Relaxed structures: In0.4375Ga0.5625Sb/In0.25Al0.75Sb on GaSb(001)

Each layer is strained to the substrate's lattice, and an alloy is one quasirandom cell.

A superlattice of the two layers (Al17Ga14In17Sb48), relaxed in r2SCAN:
96
Lattice="8.6394 0 0 0 8.6394 0 0 0 38.5729" pbc="T T T"
Ga 4.373 4.33 0.876
In 8.599 4.33 0.873
Ga 4.375 8.624 0.887
In 8.601 8.628 0.87
Sb 2.263 4.392 2.426
Sb 2.251 8.558 2.448
Sb 6.403 0.006 2.581
Sb 6.385 4.315 2.558
Ga 2.215 6.46 4.045
In 2.203 2.168 4.093
Ga 6.424 2.175 4.1
Ga 6.44 6.465 4.079
Sb 0.012 6.407 5.531
Sb 8.535 2.251 5.655
Sb 4.322 6.476 5.654
Sb 4.415 2.155 5.782
Ga 4.345 4.356 7.232
Ga 8.596 4.37 7.219
Ga 4.363 8.595 7.236
In 8.608 8.609 7.243
Sb 2.162 4.326 8.698
Sb 2.271 0.003 8.792
Sb 6.458 4.419 8.813
Sb 6.378 8.539 8.908
In 2.237 2.191 10.489
In 6.42 2.184 10.498
In 2.217 6.456 10.487
Ga 6.409 6.454 10.49
Sb 8.536 6.476 12.005
Sb 0.013 2.16 12.127
Sb 4.414 6.463 12.218
Sb 4.325 2.168 12.341
Ga 4.357 4.356 13.809
In 8.61 4.362 13.795
Ga 4.36 8.596 13.812
In 8.612 8.593 13.793
Sb 2.26 4.427 15.375
Sb 2.252 8.524 15.392
Sb 6.385 4.323 15.467
Sb 6.399 8.635 15.487
In 2.209 2.165 16.992
Ga 6.42 2.172 16.994
Ga 2.219 6.463 17.029
Ga 6.435 6.466 17
Sb 8.534 2.242 18.539
Sb 8.627 6.401 18.473
Sb 4.349 6.477 18.624
Sb 4.418 2.157 18.693
Al 8.581 4.338 20.147
Al 4.369 4.333 20.202
Al 4.38 8.621 20.202
In 8.581 8.623 20.154
Sb 2.14 4.32 21.627
Sb 2.232 0.002 21.711
Sb 6.49 4.331 21.822
Sb 6.409 8.634 21.906
In 2.162 2.184 23.41
Al 6.472 2.181 23.421
In 2.162 6.458 23.409
Al 6.473 6.464 23.415
Sb 8.546 6.479 25.048
Sb 4.398 2.171 25.075
Sb 8.556 2.163 25.066
Sb 4.409 6.47 25.056
Al 4.353 4.331 26.603
Al 8.598 4.332 26.605
Al 4.355 8.629 26.603
Al 8.6 8.63 26.604
Sb 2.163 4.402 28.088
Sb 2.157 8.558 28.104
Sb 6.479 0.001 28.213
Sb 6.467 4.321 28.196
Al 6.465 2.172 29.749
Al 2.171 6.469 29.748
Al 6.468 6.47 29.75
In 2.172 2.17 29.756
Sb 8.629 6.398 31.28
Sb 4.331 6.48 31.329
Sb 4.417 2.158 31.409
Sb 8.54 2.243 31.362
Al 4.359 4.337 32.917
Al 4.368 8.621 32.918
Al 8.587 4.341 32.96
In 8.585 8.619 32.968
Sb 2.175 4.321 34.399
Sb 2.267 0.001 34.482
Sb 6.446 4.33 34.577
Sb 6.361 8.633 34.661
In 2.222 2.184 36.183
Al 6.416 2.18 36.18
In 2.224 6.457 36.181
Al 6.42 6.462 36.172
Sb 8.554 2.161 37.717
Sb 8.547 6.477 37.697
Sb 4.406 2.167 37.93
Sb 4.422 6.469 37.91
